Relaxed structures from a DFT study of interstitial H at the perfect basal screw dislocation in AlN (P63mc)

They can include metastable forms and reference structures, such as a clean host or a free molecule. Learned potentials proposed many of the starting structures, and made any amorphous part.

The defect in the perfect supercell (Al288HN288, charge -1), relaxed in r2SCAN:
577
Lattice="16.144 -14.9349 0 16.144 14.9349 0 0 0 12.4276" pbc="T T T"
N 17.936 -13.028 0.007
Al 14.346 -12.457 0.004
N 14.346 -10.555 0.005
N 19.734 -10.557 0.004
Al 12.553 -9.972 0.003
Al 17.939 -9.977 0.002
N 12.553 -8.071 0.003
N 17.939 -8.073 0.003
N 23.325 -8.07 0.002
Al 8.965 -7.483 0.003
Al 14.348 -7.486 0.002
Al 19.734 -7.489 0.002
N 8.971 -5.586 0.004
N 14.349 -5.585 0.003
N 19.733 -5.587 0.002
N 25.118 -5.583 0.002
Al 7.173 -4.993 0
Al 12.554 -4.996 0.003
Al 17.939 -5 0.002
Al 23.325 -4.997 0.002
N 7.193 -3.094 0.008
N 12.558 -3.096 0.003
N 17.94 -3.1 0.002
N 23.323 -3.097 0.002
N 28.713 -3.09 0
Al 8.973 -2.503 0.005
Al 14.351 -2.51 0.003
Al 19.734 -2.512 0.002
Al 25.119 -2.507 0.002
N 8.974 -0.602 0.003
N 14.352 -0.61 0.003
N 19.733 -0.613 0.002
N 25.113 -0.607 0.002
N 30.487 -0.597 0.006
N 3.607 -0.54 0.032
Al 7.174 -0.016 0.002
Al 12.558 -0.019 0.003
Al 17.939 -0.023 0.003
Al 23.32 -0.02 0.003
Al 28.7 -0.016 0.004
N 7.181 1.889 0.003
N 12.56 1.88 0.002
N 17.939 1.875 0.003
N 23.319 1.878 0.003
N 28.695 1.887 0.004
Al 3.592 2.471 0.007
Al 8.973 2.473 0.002
Al 14.353 2.468 0.002
Al 19.733 2.465 0.003
Al 25.112 2.471 0.003
N 8.976 4.375 0.002
N 14.353 4.364 0.002
N 19.733 4.361 0.003
N 25.112 4.369 0.003
Al 7.182 4.964 0.002
Al 12.563 4.963 0.002
Al 17.939 4.953 0.003
Al 23.318 4.957 0.005
N 17.938 6.845 0.005
N 12.563 6.862 0.002
N 23.32 6.853 0.007
Al 19.732 7.441 0.003
Al 8.976 7.452 0.002
Al 14.359 7.455 0
N 19.732 9.326 0
Al 12.571 9.946 0
Al 17.932 9.915 0.016
N 17.893 11.768 0.08
N 4.461 -3.071 1.518
Al 6.254 -2.501 1.541
Al 20.615 9.969 1.537
N 15.245 -13.045 1.557
Al 17.04 -12.457 1.557
N 11.656 -10.56 1.557
N 17.038 -10.554 1.559
Al 15.245 -9.971 1.557
Al 20.632 -9.975 1.556
N 9.863 -8.073 1.557
N 15.245 -8.07 1.557
N 20.633 -8.072 1.556
Al 11.656 -7.483 1.556
Al 17.041 -7.487 1.556
Al 22.427 -7.486 1.556
N 6.271 -5.579 1.553
N 11.658 -5.584 1.557
N 17.041 -5.586 1.556
N 22.426 -5.585 1.556
Al 9.862 -4.993 1.556
Al 15.246 -4.998 1.556
Al 20.632 -4.999 1.555
Al 26.018 -4.994 1.554
N 9.87 -3.093 1.559
N 15.248 -3.098 1.556
N 20.631 -3.099 1.556
N 26.015 -3.094 1.554
Al 11.66 -2.506 1.557
Al 17.042 -2.511 1.556
Al 22.425 -2.51 1.555
Al 27.813 -2.505 1.552
N 0.896 -0.602 1.555
N 6.287 -0.597 1.559
N 11.663 -0.606 1.556
N 17.043 -0.612 1.556
N 22.423 -0.61 1.556
N 27.801 -0.604 1.557
Al 4.493 -0.003 1.568
Al 9.867 -0.016 1.556
Al 15.249 -0.022 1.556
Al 20.63 -0.023 1.556
Al 26.01 -0.018 1.556
Al 31.394 -0.015 1.554
N 4.495 1.905 1.567
N 9.871 1.885 1.556
N 15.25 1.877 1.556
N 20.629 1.875 1.556
N 26.007 1.883 1.557
Al 6.285 2.478 1.558
Al 11.664 2.472 1.556
Al 17.043 2.466 1.556
Al 22.422 2.468 1.557
Al 27.801 2.474 1.556
N 6.286 4.38 1.556
N 11.665 4.372 1.556
N 17.043 4.363 1.558
N 22.422 4.365 1.557
Al 9.872 4.963 1.556
Al 15.249 4.956 1.556
Al 20.628 4.957 1.557
Al 26.006 4.963 1.557
N 9.872 6.863 1.556
N 15.245 6.851 1.556
N 20.629 6.851 1.558
Al 17.041 7.437 1.561
Al 11.668 7.453 1.555
Al 22.416 7.457 1.555
N 17.033 9.321 1.572
N 11.666 9.353 1.554
Al 15.253 9.942 1.558
N 15.235 11.841 1.568
Al 17.033 12.421 1.57
N 17.938 -13.044 3.11
Al 14.349 -12.461 3.109
N 14.347 -10.559 3.11
N 19.732 -10.554 3.111
Al 12.553 -9.972 3.11
Al 17.938 -9.972 3.11
N 12.554 -8.072 3.11
N 17.939 -8.07 3.11
N 23.325 -8.071 3.11
Al 8.963 -7.48 3.109
Al 14.348 -7.484 3.11
Al 19.734 -7.486 3.109
N 8.963 -5.581 3.109
N 14.348 -5.584 3.11
N 19.734 -5.585 3.109
N 25.118 -5.583 3.108
Al 7.164 -4.986 3.106
Al 12.554 -4.995 3.11
Al 17.939 -4.999 3.109
Al 23.324 -4.997 3.109
N 7.166 -3.088 3.104
N 12.557 -3.096 3.111
N 17.94 -3.099 3.109
N 23.322 -3.097 3.109
N 28.696 -3.093 3.111
Al 3.584 -2.501 3.088
Al 8.96 -2.504 3.107
Al 14.35 -2.509 3.11
Al 19.734 -2.511 3.109
Al 25.117 -2.507 3.108
N 3.588 -0.596 3.114
N 8.974 -0.603 3.11
N 14.352 -0.61 3.11
N 19.733 -0.613 3.109
N 25.113 -0.607 3.11
N 30.492 -0.6 3.11
Al 1.796 -0.015 3.106
Al 7.178 -0.015 3.109
Al 12.558 -0.019 3.11
Al 17.94 -0.023 3.109
Al 23.32 -0.02 3.11
Al 28.701 -0.015 3.109
N 7.183 1.889 3.111
N 12.56 1.881 3.109
N 17.94 1.875 3.11
N 23.318 1.879 3.11
N 28.697 1.887 3.11
Al 3.59 2.478 3.112
Al 8.974 2.474 3.11
Al 14.353 2.469 3.11
Al 19.733 2.467 3.11
Al 25.11 2.473 3.11
N 8.975 4.375 3.11
N 14.353 4.367 3.11
N 19.733 4.363 3.111
N 25.11 4.372 3.11
Al 7.181 4.963 3.11
Al 12.562 4.962 3.109
Al 17.941 4.956 3.111
Al 23.315 4.964 3.109
N 12.56 6.86 3.11
N 17.942 6.85 3.113
N 23.315 6.863 3.109
Al 8.975 7.452 3.109
Al 14.355 7.451 3.109
Al 19.732 7.458 3.107
N 14.35 9.348 3.111
N 19.732 9.356 3.104
Al 12.561 9.942 3.109
Al 17.936 9.943 3.108
N 17.933 11.842 3.122
Al 14.347 12.433 3.111
N 15.245 -13.046 4.663
Al 17.041 -12.461 4.663
N 11.655 -10.56 4.663
N 17.039 -10.558 4.663
Al 15.246 -9.973 4.663
Al 20.632 -9.971 4.663
N 9.861 -8.071 4.663
N 15.246 -8.072 4.663
N 20.633 -8.07 4.663
Al 11.655 -7.482 4.663
Al 17.041 -7.485 4.663
Al 22.427 -7.484 4.663
N 6.275 -5.58 4.663
N 11.655 -5.583 4.663
N 17.041 -5.585 4.663
N 22.426 -5.584 4.663
Al 9.858 -4.992 4.663
Al 15.247 -4.997 4.663
Al 20.632 -4.999 4.663
Al 26.014 -4.994 4.663
N 4.478 -3.085 4.663
N 9.861 -3.093 4.663
N 15.249 -3.098 4.663
N 20.631 -3.099 4.663
N 26.009 -3.095 4.663
Al 6.269 -2.501 4.663
Al 11.655 -2.507 4.663
Al 17.043 -2.511 4.663
Al 22.426 -2.51 4.663
Al 27.803 -2.504 4.663
N 0.895 -0.597 4.663
N 6.281 -0.598 4.663
N 11.663 -0.607 4.663
N 17.043 -0.612 4.663
N 22.423 -0.611 4.663
N 27.802 -0.603 4.663
Al 4.483 -0.015 4.663
Al 9.868 -0.017 4.663
Al 15.249 -0.021 4.663
Al 20.63 -0.022 4.663
Al 26.01 -0.016 4.663
Al 31.392 -0.013 4.663
N 4.488 1.891 4.663
N 9.872 1.884 4.663
N 15.25 1.877 4.663
N 20.63 1.876 4.663
N 26.007 1.884 4.663
Al 6.282 2.474 4.663
Al 11.664 2.472 4.663
Al 17.043 2.467 4.663
Al 22.421 2.471 4.663
Al 27.801 2.474 4.663
N 6.283 4.377 4.663
N 11.665 4.372 4.663
N 17.043 4.363 4.663
N 22.421 4.37 4.663
Al 9.872 4.963 4.663
Al 15.251 4.959 4.663
Al 20.627 4.963 4.663
Al 26.005 4.964 4.663
N 9.871 6.863 4.663
N 15.25 6.856 4.663
N 20.627 6.862 4.663
Al 11.665 7.452 4.663
Al 17.045 7.45 4.663
Al 22.418 7.458 4.663
N 17.041 9.346 4.663
N 11.662 9.351 4.663
Al 15.25 9.942 4.663
Al 20.622 9.952 4.663
N 15.243 11.843 4.663
Al 17.041 12.434 4.663
N 17.938 -13.044 6.216
Al 14.349 -12.461 6.216
N 14.347 -10.559 6.215
N 19.732 -10.554 6.214
Al 12.553 -9.972 6.216
Al 17.938 -9.972 6.215
N 12.554 -8.072 6.216
N 17.939 -8.07 6.216
N 23.325 -8.071 6.216
Al 8.962 -7.48 6.217
Al 14.348 -7.484 6.216
Al 19.734 -7.486 6.216
N 8.963 -5.581 6.217
N 14.349 -5.584 6.216
N 19.734 -5.585 6.216
N 25.118 -5.583 6.217
Al 7.164 -4.986 6.22
Al 12.554 -4.995 6.216
Al 17.939 -4.999 6.216
Al 23.324 -4.997 6.217
N 7.166 -3.088 6.221
N 12.557 -3.096 6.215
N 17.94 -3.099 6.216
N 23.322 -3.097 6.217
N 28.696 -3.093 6.214
Al 3.584 -2.501 6.237
Al 8.96 -2.504 6.218
Al 14.35 -2.509 6.216
Al 19.734 -2.511 6.216
Al 25.117 -2.507 6.218
N 3.588 -0.596 6.211
N 8.974 -0.603 6.216
N 14.352 -0.61 6.216
N 19.733 -0.613 6.216
N 25.113 -0.607 6.216
N 30.492 -0.6 6.215
Al 1.796 -0.015 6.219
Al 7.178 -0.015 6.216
Al 12.558 -0.019 6.216
Al 17.94 -0.023 6.216
Al 23.32 -0.02 6.216
Al 28.701 -0.015 6.216
N 7.183 1.889 6.215
N 12.56 1.881 6.216
N 17.94 1.875 6.216
N 23.318 1.879 6.215
N 28.697 1.887 6.216
Al 3.59 2.478 6.213
Al 8.974 2.474 6.216
Al 14.353 2.469 6.216
Al 19.733 2.467 6.216
Al 25.11 2.473 6.216
N 8.975 4.375 6.216
N 14.353 4.367 6.215
N 19.733 4.363 6.215
N 25.11 4.372 6.216
Al 7.181 4.963 6.216
Al 12.562 4.962 6.216
Al 17.941 4.956 6.215
Al 23.315 4.964 6.216
N 12.56 6.86 6.216
N 17.942 6.85 6.213
N 23.315 6.863 6.216
Al 8.975 7.452 6.217
Al 14.355 7.451 6.217
Al 19.732 7.458 6.219
N 14.35 9.348 6.215
N 19.732 9.356 6.221
Al 12.561 9.942 6.216
Al 17.936 9.943 6.217
N 17.933 11.842 6.203
Al 14.347 12.433 6.214
N 15.245 -13.045 7.769
Al 17.04 -12.457 7.768
N 11.656 -10.56 7.769
N 17.038 -10.554 7.767
Al 15.245 -9.971 7.769
Al 20.632 -9.975 7.769
N 9.863 -8.073 7.768
N 15.245 -8.07 7.769
N 20.633 -8.072 7.769
Al 11.656 -7.483 7.769
Al 17.041 -7.487 7.77
Al 22.427 -7.486 7.77
N 6.271 -5.579 7.773
N 11.658 -5.584 7.769
N 17.041 -5.586 7.77
N 22.426 -5.585 7.77
Al 9.862 -4.993 7.769
Al 15.246 -4.998 7.769
Al 20.632 -4.999 7.77
Al 26.018 -4.994 7.771
N 4.461 -3.071 7.808
N 9.87 -3.093 7.766
N 15.248 -3.098 7.769
N 20.631 -3.099 7.77
N 26.015 -3.094 7.771
Al 6.254 -2.501 7.785
Al 11.66 -2.506 7.768
Al 17.042 -2.511 7.77
Al 22.425 -2.51 7.77
Al 27.813 -2.505 7.774
N 0.896 -0.602 7.77
N 6.287 -0.597 7.766
N 11.663 -0.606 7.769
N 17.043 -0.612 7.769
N 22.423 -0.61 7.77
N 27.801 -0.604 7.768
Al 4.493 -0.003 7.757
Al 9.868 -0.016 7.769
Al 15.249 -0.022 7.769
Al 20.63 -0.023 7.769
Al 26.01 -0.018 7.769
Al 31.394 -0.015 7.772
N 4.495 1.905 7.758
N 9.871 1.885 7.769
N 15.25 1.877 7.769
N 20.629 1.875 7.769
N 26.007 1.883 7.768
Al 6.285 2.478 7.768
Al 11.664 2.472 7.77
Al 17.043 2.466 7.769
Al 22.422 2.468 7.769
Al 27.801 2.474 7.769
N 6.286 4.38 7.769
N 11.665 4.372 7.77
N 17.043 4.363 7.768
N 22.422 4.365 7.768
Al 9.872 4.963 7.77
Al 15.249 4.956 7.77
Al 20.628 4.957 7.768
Al 26.006 4.963 7.769
N 9.872 6.863 7.77
N 15.245 6.851 7.77
N 20.629 6.851 7.767
Al 17.041 7.437 7.765
Al 11.668 7.453 7.771
Al 22.416 7.457 7.771
N 17.033 9.321 7.753
N 11.666 9.353 7.772
Al 15.253 9.942 7.768
Al 20.615 9.969 7.788
N 15.235 11.841 7.758
Al 17.033 12.421 7.755
N 17.893 11.768 9.246
N 17.936 -13.029 9.319
Al 14.346 -12.457 9.321
N 14.346 -10.555 9.32
N 19.734 -10.557 9.322
Al 12.553 -9.972 9.323
Al 17.939 -9.977 9.323
N 12.553 -8.071 9.323
N 17.939 -8.073 9.323
N 23.325 -8.07 9.323
Al 8.965 -7.483 9.322
Al 14.348 -7.486 9.323
Al 19.734 -7.489 9.323
N 8.971 -5.586 9.322
N 14.349 -5.585 9.323
N 19.733 -5.587 9.323
N 25.118 -5.583 9.324
Al 7.173 -4.993 9.325
Al 12.554 -4.996 9.323
Al 17.939 -5 9.323
Al 23.325 -4.997 9.323
N 7.193 -3.094 9.317
N 12.558 -3.096 9.322
N 17.94 -3.1 9.323
N 23.323 -3.097 9.323
N 28.713 -3.09 9.325
Al 8.973 -2.503 9.32
Al 14.351 -2.51 9.323
Al 19.734 -2.512 9.323
Al 25.119 -2.507 9.324
N 8.974 -0.602 9.323
N 14.352 -0.61 9.323
N 19.733 -0.613 9.323
N 25.113 -0.607 9.323
N 30.487 -0.597 9.319
N 3.607 -0.539 9.293
Al 1.798 0.001 9.328
Al 7.174 -0.016 9.324
Al 12.558 -0.019 9.323
Al 17.939 -0.023 9.323
Al 23.32 -0.02 9.323
Al 28.7 -0.016 9.321
N 7.181 1.889 9.323
N 12.56 1.88 9.323
N 17.939 1.875 9.323
N 23.319 1.878 9.323
N 28.695 1.887 9.321
Al 3.592 2.471 9.319
Al 8.973 2.473 9.323
Al 14.353 2.468 9.323
Al 19.733 2.465 9.323
Al 25.112 2.471 9.323
N 8.976 4.375 9.323
N 14.353 4.364 9.323
N 19.733 4.361 9.322
N 25.112 4.369 9.323
Al 7.182 4.964 9.323
Al 12.563 4.963 9.323
Al 17.939 4.953 9.323
Al 23.318 4.957 9.321
N 17.938 6.845 9.32
N 12.563 6.862 9.323
N 23.32 6.853 9.318
Al 19.732 7.441 9.323
Al 8.976 7.452 9.323
Al 14.359 7.455 9.326
N 19.731 9.326 9.325
N 14.361 9.354 9.327
Al 12.571 9.946 9.325
Al 17.932 9.915 9.309
Al 14.379 12.433 9.335
Al 3.517 -2.467 9.446
N 15.232 -13.031 10.877
Al 17.035 -12.464 10.877
N 11.657 -10.561 10.877
N 17.038 -10.557 10.877
Al 15.245 -9.975 10.877
Al 20.631 -9.977 10.877
N 9.863 -8.075 10.877
N 15.245 -8.072 10.877
N 20.633 -8.073 10.877
Al 11.655 -7.483 10.877
Al 17.041 -7.489 10.877
Al 22.426 -7.486 10.877
N 6.299 -5.613 10.877
N 11.659 -5.584 10.877
N 17.041 -5.587 10.877
N 22.426 -5.585 10.877
Al 9.863 -4.994 10.877
Al 15.247 -4.999 10.877
Al 20.631 -5 10.877
Al 26.019 -4.994 10.877
N 4.576 -3.166 10.876
N 9.871 -3.094 10.877
N 15.248 -3.099 10.877
N 20.631 -3.099 10.877
N 26.016 -3.094 10.877
Al 6.297 -2.514 10.877
Al 11.661 -2.507 10.877
Al 17.042 -2.512 10.877
Al 22.426 -2.51 10.877
Al 27.815 -2.504 10.877
H 2.693 -1.898 10.877
N 6.282 -0.603 10.877
N 11.663 -0.607 10.877
N 17.043 -0.612 10.877
N 22.424 -0.611 10.877
N 27.803 -0.603 10.877
N 0.862 -0.539 10.876
Al 4.48 0.001 10.876
Al 9.868 -0.016 10.877
Al 15.249 -0.022 10.877
Al 20.63 -0.023 10.877
Al 26.011 -0.018 10.877
Al 31.377 -0.003 10.877
N 4.493 1.906 10.876
N 9.871 1.885 10.877
N 15.249 1.876 10.877
N 20.63 1.875 10.877
N 26.008 1.882 10.877
Al 6.283 2.478 10.877
Al 11.664 2.472 10.877
Al 17.043 2.465 10.877
Al 22.423 2.468 10.877
Al 27.802 2.473 10.877
N 6.286 4.38 10.877
N 11.666 4.372 10.877
N 17.043 4.361 10.877
N 22.424 4.365 10.877
Al 9.873 4.963 10.877
Al 15.25 4.956 10.877
Al 20.629 4.953 10.877
Al 26.007 4.961 10.877
N 15.248 6.85 10.877
N 20.631 6.846 10.877
N 9.873 6.863 10.877
Al 17.044 7.441 10.877
Al 22.426 7.438 10.877
Al 11.668 7.454 10.877
N 17.047 9.325 10.877
N 11.667 9.353 10.877
Al 20.644 9.915 10.877
Al 15.276 9.968 10.877
N 15.295 11.863 10.877
Al 17.187 12.468 10.876
Al 3.517 -2.467 12.307
Al 1.798 0.001 12.425
N 14.361 9.354 12.426
Al 14.379 12.433 12.418
